Relaxed structures from a DFT study of the reaction SiCl2(g) + H* → SiHCl2* (insertion in a surface bond) at a surface Si atom on H-covered Si(001)-2×1, strained by +1.5% in its plane

They can include metastable forms and reference structures, such as a clean host or a free molecule. Learned potentials proposed many of the starting structures, and made any amorphous part.

A slab (Cl2H48Si113), relaxed in r2SCAN+rVV10 with the first 64 atoms held:
163
Lattice="15.6054 0 0 0 15.6054 0 0 0 25" pbc="T T F"
H 1.951 0.807 6
H 5.852 0.807 6
H 9.753 0.807 6
H 13.655 0.807 6
H 1.951 3.094 6
H 5.852 3.094 6
H 9.753 3.094 6
H 13.655 3.094 6
H 1.951 4.708 6
H 5.852 4.708 6
H 9.753 4.708 6
H 13.655 4.708 6
H 1.951 6.996 6
H 5.852 6.996 6
H 9.753 6.996 6
H 13.655 6.996 6
H 1.951 8.61 6
H 5.852 8.61 6
H 9.753 8.61 6
H 13.655 8.61 6
H 1.951 10.897 6
H 5.852 10.897 6
H 9.753 10.897 6
H 13.655 10.897 6
H 1.951 12.511 6
H 5.852 12.511 6
H 9.753 12.511 6
H 13.655 12.511 6
H 1.951 14.798 6
H 5.852 14.798 6
H 9.753 14.798 6
H 13.655 14.798 6
Si 1.951 1.951 6.955
Si 5.852 1.951 6.955
Si 9.753 1.951 6.955
Si 13.655 1.951 6.955
Si 1.951 5.852 6.955
Si 5.852 5.852 6.955
Si 9.753 5.852 6.955
Si 13.655 5.852 6.955
Si 1.951 9.753 6.955
Si 5.852 9.753 6.955
Si 9.753 9.753 6.955
Si 13.655 9.753 6.955
Si 1.951 13.655 6.955
Si 5.852 13.655 6.955
Si 9.753 13.655 6.955
Si 13.655 13.655 6.955
Si 0 1.951 8.3
Si 3.901 1.951 8.3
Si 7.803 1.951 8.3
Si 11.704 1.951 8.3
Si 0 5.852 8.3
Si 3.901 5.852 8.3
Si 7.803 5.852 8.3
Si 11.704 5.852 8.3
Si 0 9.753 8.3
Si 3.901 9.753 8.3
Si 7.803 9.753 8.3
Si 11.704 9.753 8.3
Si 0 13.655 8.3
Si 3.901 13.655 8.3
Si 7.803 13.655 8.3
Si 11.704 13.655 8.3
Si 3.935 0 9.643
Si 7.769 0 9.643
Si 11.736 0 9.641
Si 15.573 0 9.641
Si 3.935 3.901 9.643
Si 7.769 3.901 9.642
Si 11.736 3.901 9.64
Si 15.573 3.901 9.64
Si 3.936 7.803 9.645
Si 7.769 7.803 9.645
Si 11.736 7.803 9.642
Si 15.574 7.803 9.642
Si 3.935 11.704 9.643
Si 7.769 11.704 9.642
Si 11.737 11.705 9.64
Si 15.573 11.705 9.64
Si 1.951 0 10.896
Si 9.753 0 10.896
Si 1.95 3.899 10.895
Si 9.753 3.9 10.895
Si 1.951 7.803 10.9
Si 9.753 7.803 10.9
Si 1.95 11.706 10.895
Si 9.753 11.706 10.895
Si 5.852 0 11.077
Si 13.655 0 11.07
Si 5.852 3.902 11.076
Si 13.655 3.897 11.068
Si 5.852 7.803 11.083
Si 13.655 7.803 11.071
Si 5.852 11.703 11.076
Si 13.655 11.708 11.068
Si 1.95 1.95 12.193
Si 9.754 1.95 12.193
Si 1.945 5.848 12.193
Si 9.758 5.848 12.194
Si 1.946 9.757 12.193
Si 9.758 9.757 12.194
Si 1.95 13.655 12.193
Si 9.754 13.655 12.193
Si 13.655 1.949 12.46
Si 5.852 1.952 12.468
Si 13.655 5.847 12.455
Si 5.852 5.85 12.472
Si 5.853 9.755 12.472
Si 13.655 9.758 12.455
Si 5.852 13.653 12.468
Si 13.655 13.657 12.46
Si 0.117 1.949 13.678
Si 11.587 1.949 13.678
Si 3.779 1.951 13.683
Si 7.925 1.951 13.684
Si 0.111 5.845 13.676
Si 3.779 5.833 13.682
Si 7.925 5.835 13.684
Si 11.592 5.845 13.676
Si 0.111 9.761 13.676
Si 3.779 9.772 13.682
Si 7.925 9.771 13.684
Si 11.592 9.76 13.676
Si 0.117 13.656 13.678
Si 3.779 13.654 13.683
Si 7.925 13.654 13.684
Si 11.587 13.656 13.678
Si 3.145 7.803 14.834
Si 8.559 7.803 14.838
Si 0.741 0 14.878
Si 3.156 0 14.88
Si 8.548 0 14.88
Si 10.963 0 14.878
Si 0.734 3.898 14.879
Si 3.148 3.894 14.891
Si 8.556 3.894 14.891
Si 10.97 3.898 14.879
Si 0.714 7.803 14.866
Si 10.99 7.803 14.866
Si 0.734 11.708 14.879
Si 3.148 11.711 14.891
Si 8.556 11.711 14.891
Si 10.97 11.707 14.879
Si 5.842 7.803 15.925
H 0.224 0 16.279
H 3.669 0 16.282
H 8.035 0 16.282
H 11.48 0 16.279
H 0.213 3.899 16.278
H 3.656 3.89 16.293
H 8.048 3.889 16.293
H 11.491 3.899 16.278
H 0.221 7.802 16.276
H 3.571 7.802 16.283
H 8.138 7.802 16.287
H 11.484 7.803 16.275
H 0.213 11.706 16.278
H 3.656 11.716 16.293
H 8.048 11.716 16.293
H 11.491 11.707 16.278
Cl 5.845 6.154 17.228
Cl 5.846 9.45 17.23

A slab (Cl2H48Si113), relaxed in r2SCAN+rVV10 with the first 64 atoms held:
163
Lattice="15.6054 0 0 0 15.6054 0 0 0 25" pbc="T T F"
H 1.951 0.807 6
H 5.852 0.807 6
H 9.753 0.807 6
H 13.655 0.807 6
H 1.951 3.094 6
H 5.852 3.094 6
H 9.753 3.094 6
H 13.655 3.094 6
H 1.951 4.708 6
H 5.852 4.708 6
H 9.753 4.708 6
H 13.655 4.708 6
H 1.951 6.996 6
H 5.852 6.996 6
H 9.753 6.996 6
H 13.655 6.996 6
H 1.951 8.61 6
H 5.852 8.61 6
H 9.753 8.61 6
H 13.655 8.61 6
H 1.951 10.897 6
H 5.852 10.897 6
H 9.753 10.897 6
H 13.655 10.897 6
H 1.951 12.511 6
H 5.852 12.511 6
H 9.753 12.511 6
H 13.655 12.511 6
H 1.951 14.798 6
H 5.852 14.798 6
H 9.753 14.798 6
H 13.655 14.798 6
Si 1.951 1.951 6.955
Si 5.852 1.951 6.955
Si 9.753 1.951 6.955
Si 13.655 1.951 6.955
Si 1.951 5.852 6.955
Si 5.852 5.852 6.955
Si 9.753 5.852 6.955
Si 13.655 5.852 6.955
Si 1.951 9.753 6.955
Si 5.852 9.753 6.955
Si 9.753 9.753 6.955
Si 13.655 9.753 6.955
Si 1.951 13.655 6.955
Si 5.852 13.655 6.955
Si 9.753 13.655 6.955
Si 13.655 13.655 6.955
Si 0 1.951 8.3
Si 3.901 1.951 8.3
Si 7.803 1.951 8.3
Si 11.704 1.951 8.3
Si 0 5.852 8.3
Si 3.901 5.852 8.3
Si 7.803 5.852 8.3
Si 11.704 5.852 8.3
Si 0 9.753 8.3
Si 3.901 9.753 8.3
Si 7.803 9.753 8.3
Si 11.704 9.753 8.3
Si 0 13.655 8.3
Si 3.901 13.655 8.3
Si 7.803 13.655 8.3
Si 11.704 13.655 8.3
Si 3.936 0 9.643
Si 7.768 0 9.643
Si 11.738 0 9.64
Si 15.575 0 9.64
Si 3.934 3.901 9.643
Si 7.765 3.902 9.645
Si 11.735 3.901 9.64
Si 15.576 3.9 9.639
Si 3.935 7.803 9.645
Si 7.766 7.803 9.646
Si 11.735 7.803 9.642
Si 15.577 7.803 9.641
Si 3.935 11.704 9.643
Si 7.765 11.703 9.644
Si 11.735 11.704 9.64
Si 15.576 11.705 9.639
Si 1.952 0 10.897
Si 9.754 0 10.893
Si 1.952 3.902 10.897
Si 9.751 3.9 10.896
Si 1.952 7.803 10.901
Si 9.751 7.803 10.899
Si 1.952 11.703 10.897
Si 9.751 11.705 10.896
Si 5.852 0 11.078
Si 13.657 0 11.068
Si 5.849 3.905 11.082
Si 13.656 3.894 11.062
Si 5.851 7.803 11.084
Si 13.656 7.803 11.066
Si 5.849 11.701 11.082
Si 13.656 11.711 11.062
Si 9.756 1.949 12.191
Si 1.952 1.951 12.193
Si 1.954 5.85 12.197
Si 9.753 5.851 12.197
Si 1.954 9.755 12.197
Si 9.753 9.754 12.197
Si 1.952 13.655 12.193
Si 9.755 13.656 12.191
Si 13.661 5.843 12.442
Si 13.661 9.762 12.443
Si 13.659 1.948 12.457
Si 5.85 1.952 12.47
Si 5.837 5.855 12.481
Si 5.837 9.751 12.481
Si 5.851 13.653 12.47
Si 13.659 13.657 12.457
Si 0.12 1.949 13.678
Si 7.927 1.949 13.681
Si 11.592 1.946 13.673
Si 3.779 1.953 13.687
Si 0.11 5.845 13.667
Si 7.913 5.826 13.694
Si 11.603 5.837 13.663
Si 3.769 5.857 13.709
Si 3.769 9.748 13.708
Si 0.11 9.761 13.667
Si 7.913 9.779 13.694
Si 11.603 9.768 13.663
Si 0.119 13.656 13.678
Si 3.779 13.653 13.687
Si 7.927 13.656 13.681
Si 11.592 13.659 13.673
Si 8.623 7.802 14.775
Si 11.023 7.803 14.846
Si 0.741 0 14.877
Si 3.156 0 14.881
Si 8.553 0 14.88
Si 10.967 0 14.876
Si 0.734 3.901 14.876
Si 3.148 3.899 14.89
Si 8.568 3.887 14.893
Si 10.979 3.896 14.873
Si 0.702 7.803 14.855
Si 3.105 7.803 14.894
Si 0.734 11.704 14.876
Si 3.148 11.707 14.89
Si 8.568 11.719 14.893
Si 10.98 11.709 14.873
H 0.223 0 16.278
H 3.667 0 16.284
H 8.041 0 16.282
H 11.485 0 16.276
H 0.21 3.902 16.274
H 3.649 3.886 16.296
H 8.074 3.872 16.298
H 11.501 3.902 16.272
H 0.177 7.802 16.253
H 3.524 7.803 16.318
H 8.233 7.801 16.304
H 11.475 7.802 16.27
H 0.21 11.703 16.274
H 3.649 11.72 16.296
H 8.074 11.732 16.299
H 11.501 11.705 16.272
Cl 5.938 6.159 16.806
Cl 5.938 9.446 16.802
Si 7.001 7.804 17.628

A slab (Cl2H48Si113), relaxed in r2SCAN+rVV10 with the first 64 atoms held:
163
Lattice="15.6054 0 0 0 15.6054 0 0 0 25" pbc="T T F"
H 1.951 0.807 6
H 5.852 0.807 6
H 9.753 0.807 6
H 13.655 0.807 6
H 1.951 3.094 6
H 5.852 3.094 6
H 9.753 3.094 6
H 13.655 3.094 6
H 1.951 4.708 6
H 5.852 4.708 6
H 9.753 4.708 6
H 13.655 4.708 6
H 1.951 6.996 6
H 5.852 6.996 6
H 9.753 6.996 6
H 13.655 6.996 6
H 1.951 8.61 6
H 5.852 8.61 6
H 9.753 8.61 6
H 13.655 8.61 6
H 1.951 10.897 6
H 5.852 10.897 6
H 9.753 10.897 6
H 13.655 10.897 6
H 1.951 12.511 6
H 5.852 12.511 6
H 9.753 12.511 6
H 13.655 12.511 6
H 1.951 14.798 6
H 5.852 14.798 6
H 9.753 14.798 6
H 13.655 14.798 6
Si 1.951 1.951 6.955
Si 5.852 1.951 6.955
Si 9.753 1.951 6.955
Si 13.655 1.951 6.955
Si 1.951 5.852 6.955
Si 5.852 5.852 6.955
Si 9.753 5.852 6.955
Si 13.655 5.852 6.955
Si 1.951 9.753 6.955
Si 5.852 9.753 6.955
Si 9.753 9.753 6.955
Si 13.655 9.753 6.955
Si 1.951 13.655 6.955
Si 5.852 13.655 6.955
Si 9.753 13.655 6.955
Si 13.655 13.655 6.955
Si 0 1.951 8.3
Si 3.901 1.951 8.3
Si 7.803 1.951 8.3
Si 11.704 1.951 8.3
Si 0 5.852 8.3
Si 3.901 5.852 8.3
Si 7.803 5.852 8.3
Si 11.704 5.852 8.3
Si 0 9.753 8.3
Si 3.901 9.753 8.3
Si 7.803 9.753 8.3
Si 11.704 9.753 8.3
Si 0 13.655 8.3
Si 3.901 13.655 8.3
Si 7.803 13.655 8.3
Si 11.704 13.655 8.3
Si 3.934 0 9.643
Si 7.77 0 9.644
Si 11.738 0.001 9.642
Si 15.572 0 9.644
Si 3.934 3.902 9.641
Si 7.769 3.901 9.642
Si 11.738 3.902 9.643
Si 15.573 3.901 9.643
Si 3.933 7.803 9.644
Si 7.769 7.802 9.644
Si 11.738 7.803 9.644
Si 15.572 7.804 9.644
Si 3.934 11.704 9.642
Si 7.77 11.704 9.643
Si 11.739 11.705 9.643
Si 15.573 11.705 9.643
Si 1.951 0 10.898
Si 9.755 0.001 10.896
Si 1.951 3.902 10.898
Si 9.754 3.898 10.894
Si 1.95 7.803 10.897
Si 9.753 7.802 10.899
Si 1.951 11.705 10.898
Si 9.754 11.707 10.895
Si 5.852 0.001 11.074
Si 13.655 0.001 11.076
Si 5.851 3.898 11.072
Si 13.656 3.9 11.075
Si 5.852 7.802 11.075
Si 13.654 7.804 11.078
Si 5.851 11.707 11.073
Si 13.656 11.707 11.075
Si 1.951 1.951 12.194
Si 9.755 1.95 12.195
Si 9.759 5.849 12.193
Si 1.95 5.853 12.195
Si 1.95 9.754 12.195
Si 9.759 9.756 12.193
Si 1.951 13.655 12.196
Si 9.757 13.656 12.194
Si 5.851 1.95 12.465
Si 13.655 1.951 12.466
Si 5.846 5.849 12.462
Si 13.656 5.849 12.465
Si 5.845 9.755 12.462
Si 13.658 9.757 12.465
Si 5.851 13.655 12.464
Si 13.654 13.655 12.466
Si 7.923 1.95 13.679
Si 0.12 1.951 13.683
Si 3.782 1.951 13.683
Si 11.584 1.953 13.686
Si 7.915 5.828 13.675
Si 11.589 5.844 13.684
Si 0.121 5.853 13.685
Si 3.78 5.852 13.684
Si 0.12 9.755 13.684
Si 3.78 9.755 13.685
Si 7.915 9.779 13.675
Si 11.587 9.763 13.685
Si 0.121 13.655 13.683
Si 3.782 13.655 13.683
Si 7.923 13.655 13.678
Si 11.585 13.653 13.684
Si 8.586 7.804 14.789
Si 0.743 0.001 14.882
Si 3.159 0.001 14.881
Si 8.545 -0.001 14.878
Si 10.962 0 14.881
Si 0.744 3.901 14.883
Si 3.159 3.901 14.884
Si 8.548 3.89 14.892
Si 10.963 3.899 14.894
Si 0.744 7.804 14.883
Si 3.16 7.804 14.884
Si 10.997 7.803 14.88
Si 0.745 11.706 14.883
Si 3.159 11.706 14.883
Si 8.546 11.717 14.893
Si 10.962 11.706 14.896
H 7.972 7.806 16.231
H 0.231 0.001 16.284
H 3.673 0 16.283
H 11.473 0.003 16.283
H 0.231 3.903 16.285
H 3.677 3.904 16.285
H 8.011 3.879 16.283
H 11.482 3.897 16.292
H 0.233 7.803 16.285
H 3.677 7.802 16.285
H 11.499 7.797 16.279
H 0.231 11.706 16.285
H 3.676 11.706 16.284
H 8.004 11.727 16.281
H 11.482 11.71 16.294
H 8.028 15.603 16.279
Cl 9.547 6.18 18.042
Cl 9.567 9.446 18.02
Si 8.212 7.822 18.061
